Relaxed point defects in Ag2Ga2SeS3 (C2)

Each is one defect in a periodic cell, named by the atoms that it adds and removes. Nearby atoms may have rearranged, and its site needn't be the most stable one. Unless it was free, the lattice is the bulk crystal's, which may come from another functional.

Mg in place of one Ga atom (Ag12Ga11MgS18Se6, charge +1), relaxed in r2SCAN:
48
Lattice="3.2289 -8.6473 5.1321 3.2289 8.6473 5.1321 -5.5389 0 10.3587" pbc="T T T"
Mg 0.908 2.681 2.408
S 1.159 -1.519 3.619
S 1.066 4.429 3.935
Ag -0.645 -0.467 4.883
Se 2.692 -4.987 5.531
Ag 1.076 -2.828 5.753
Ag 1.316 2.81 5.858
S -0.611 1.342 6.621
S 1.815 -6.575 6.971
Ga 3.627 -0.167 7.027
Ga 3.711 5.691 7.098
S 1.775 -1.327 7.659
S 1.869 4.508 7.725
Ga -0.092 -5.698 8.166
Ga -0.026 -0.087 8.341
Ga 0.006 5.66 8.348
S 4.16 1.233 8.737
S -1.699 -1.56 8.842
S -1.696 4.167 8.784
Ag 2.35 2.826 9.52
Ag 2.363 -2.722 9.64
Ag -3.427 0.085 9.597
Se 0.5 -4.563 10.199
Se 0.434 1.204 10.299
Se 0.269 7.038 10.315
Ag 4.504 -0.143 10.884
Ag -1.469 -2.94 10.982
Ag -1.463 3.004 11.037
S 2.42 4.315 11.651
S 2.679 -1.519 11.815
S -3.096 1.225 11.807
S -3.331 -4.42 11.948
Ga 0.871 -5.866 12.19
Ga 0.947 -0.098 12.239
Ga 0.777 5.751 12.284
S -0.972 -7.023 12.929
S -0.786 -1.432 12.922
S -0.96 4.477 13.015
Ga -2.579 -0.157 13.484
Ga -2.916 -5.976 13.56
Ga -2.752 5.727 13.701
S 1.603 1.37 13.885
Ag 0.054 -2.728 14.899
Ag -0.218 2.882 14.889
Se -2.237 1.19 15.447
Se -2.136 7.094 15.55
Ag 1.535 0.13 16.144
S -0.159 -1.592 17.041

Mg in place of one Ga atom (Ag24Ga23MgS36Se12, charge -1), relaxed in r2SCAN:
96
Lattice="-8.7678 8.6473 5.2265 8.7678 8.6473 -5.2265 -6.4578 5.7649 -10.2643" pbc="T T T"
S 0.813 15.92 -12.886
Ga -0.93 11.444 -12.265
Ga -0.953 17.122 -12.253
S -2.623 9.987 -11.776
S 3.387 12.88 -11.847
S -2.733 15.754 -11.769
Ag 1.528 14.431 -11.003
Ag -4.486 11.521 -10.933
Ag -4.54 17.326 -10.943
Se -0.449 12.756 -10.307
Ag 3.552 11.542 -9.682
Ag -2.425 8.647 -9.582
Ag -2.435 14.406 -9.613
S -4.194 7.036 -8.803
S 1.71 10.004 -8.816
S -4.268 12.881 -8.756
S -4.286 18.654 -8.782
Mg -6.001 8.534 -8.272
Ga -0.021 11.44 -8.345
Ga -6.002 14.296 -8.308
Ga -5.996 20.113 -8.305
S -1.856 10.261 -7.692
S -7.864 13.104 -7.7
S -1.834 16.011 -7.727
S -7.839 18.901 -7.675
Ga -3.635 5.652 -7.142
Ga 2.304 8.565 -7.132
Ga 2.319 14.326 -7.142
Ga -3.693 17.202 -7.105
Ga -3.708 11.465 -7.016
Ga -9.684 14.322 -7.046
S 0.586 7.119 -6.672
S 6.599 10.017 -6.736
S 0.606 12.88 -6.666
S -11.403 12.875 -6.584
S -5.41 15.758 -6.63
S -5.388 10.081 -6.524
Ag 4.762 11.547 -5.858
Ag -1.271 8.654 -5.814
Ag -7.256 11.57 -5.765
Ag -1.21 14.455 -5.822
Ag -7.239 17.322 -5.775
Ag -13.216 14.447 -5.741
Se -3.234 6.973 -5.157
Se 2.776 9.875 -5.174
Se -9.232 9.859 -5.104
Se -3.167 12.814 -5.096
Se -9.196 15.633 -5.09
Se -3.245 18.514 -5.144
Ag 6.763 8.655 -4.575
Ag 0.784 5.772 -4.504
Ag 0.795 11.53 -4.492
Ag -5.181 8.663 -4.449
Ag -11.189 11.526 -4.418
Ag -5.191 14.431 -4.448
S -1.072 4.223 -3.712
S 4.913 7.104 -3.686
S -7.031 7.114 -3.599
S -1.053 9.999 -3.641
S -7.027 12.888 -3.596
S -1.048 15.782 -3.638
Ga -2.768 5.672 -3.204
Ga 3.2 8.549 -3.206
Ga -8.753 8.561 -3.151
Ga -2.76 11.457 -3.164
Ga -2.767 17.225 -3.172
Ga -8.757 14.312 -3.131
S 1.363 7.336 -2.59
S 1.371 13.13 -2.598
S -4.61 4.467 -2.545
S -4.595 10.251 -2.522
S -10.558 13.065 -2.491
S -4.614 16.016 -2.543
Ga -0.456 2.854 -1.973
Ga -0.477 8.541 -1.959
Ga -0.46 14.342 -1.95
Ga -6.444 11.449 -1.91
S -2.203 7.113 -1.507
S -8.144 9.98 -1.45
S -2.165 12.886 -1.465
Ag -4.022 8.657 -0.627
Ag -10.004 11.483 -0.602
Ag -4.013 14.432 -0.646
Se -0.008 4.145 -0.07
Se -0.023 9.853 0.006
Se 0.003 15.659 -0.005
Se -5.993 6.985 0.053
Se -5.992 12.768 0.05
Ag -1.984 5.718 0.663
Ag -7.961 8.659 0.735
Ag -1.972 11.537 0.703
S -3.827 10.004 1.538
S -3.836 4.2 1.561
Ga -5.527 5.657 2.004
Ga -5.544 11.449 2.017
S -7.39 10.251 2.621

Mg in place of one Ga atom (Ag24Ga23MgS36Se12, atomic moments summing to 0.8 μB), relaxed in r2SCAN:
96
Lattice="-8.7678 8.6473 5.2265 8.7678 8.6473 -5.2265 -6.4578 5.7649 -10.2643" pbc="T T T"
S 0.809 15.915 -12.885
Ga -0.927 11.452 -12.273
Ga -0.956 17.127 -12.263
S 3.385 12.895 -11.855
S -2.635 9.999 -11.78
S -2.734 15.762 -11.778
Ag -4.514 11.511 -10.951
Ag 1.525 14.429 -10.989
Ag -4.557 17.325 -10.939
Se -0.448 12.758 -10.312
Ag 3.557 11.545 -9.7
Ag -2.388 8.65 -9.612
Ag -2.441 14.396 -9.638
S -4.171 7.056 -8.823
S 1.719 10.009 -8.831
S -4.276 12.876 -8.775
S -4.279 18.658 -8.79
Mg -6.006 8.532 -8.285
Ga -0.007 11.447 -8.346
Ga -6.002 14.304 -8.313
Ga -5.995 20.11 -8.302
S -1.85 10.26 -7.709
S -7.855 13.091 -7.697
S -1.832 16 -7.747
S -7.841 18.898 -7.675
Ga -3.633 5.657 -7.16
Ga 2.332 14.328 -7.159
Ga 2.312 8.569 -7.146
Ga -9.682 14.318 -7.054
Ga -3.685 17.199 -7.115
Ga -3.691 11.477 -7.031
S 0.594 7.125 -6.669
S 6.594 10.02 -6.739
S 0.616 12.892 -6.671
S -11.409 12.882 -6.581
S -5.404 15.756 -6.631
S -5.38 10.09 -6.539
Ag 4.762 11.549 -5.853
Ag -1.27 8.657 -5.832
Ag -7.252 11.551 -5.755
Ag -1.196 14.465 -5.829
Ag -7.225 17.326 -5.779
Ag -13.235 14.426 -5.73
Se -3.236 6.984 -5.178
Se 2.781 9.875 -5.184
Se -9.224 9.854 -5.109
Se -3.156 12.814 -5.107
Se -9.188 15.63 -5.101
Se -3.247 18.508 -5.148
Ag 6.766 8.656 -4.583
Ag 0.792 5.772 -4.509
Ag -5.164 8.678 -4.476
Ag 0.803 11.532 -4.511
Ag -5.173 14.417 -4.459
Ag -11.178 11.526 -4.427
S -1.077 4.234 -3.733
S 4.917 7.111 -3.695
S -1.048 10.003 -3.658
S -7.01 7.135 -3.614
S -7.023 12.893 -3.604
S -1.037 15.787 -3.646
Ga -2.777 5.676 -3.218
Ga 3.201 8.556 -3.214
Ga -2.747 11.463 -3.168
Ga -2.769 17.216 -3.175
Ga -8.751 8.562 -3.145
Ga -8.753 14.321 -3.129
S -4.603 4.458 -2.553
S 1.366 7.337 -2.597
S 1.377 13.121 -2.606
S -4.614 16.003 -2.55
S -4.585 10.247 -2.536
S -10.554 13.069 -2.499
Ga -0.47 2.854 -2.001
Ga -0.468 8.554 -1.975
Ga -0.45 14.342 -1.963
Ga -6.436 11.45 -1.918
S -2.201 7.122 -1.522
S -2.159 12.892 -1.47
S -8.132 9.98 -1.446
Ag -4.018 8.666 -0.63
Ag -10.008 11.459 -0.615
Ag -4.016 14.429 -0.646
Se -0.035 4.15 -0.086
Se -5.982 6.985 0.039
Se -0.035 9.856 -0.001
Se -5.992 12.767 0.047
Se -0.003 15.66 -0.003
Ag -1.988 5.754 0.635
Ag -7.94 8.656 0.738
Ag -1.979 11.546 0.698
S -3.826 10.007 1.534
S -3.819 4.217 1.551
Ga -5.529 5.662 2.001
Ga -5.549 11.449 2.015
S -7.393 10.251 2.63
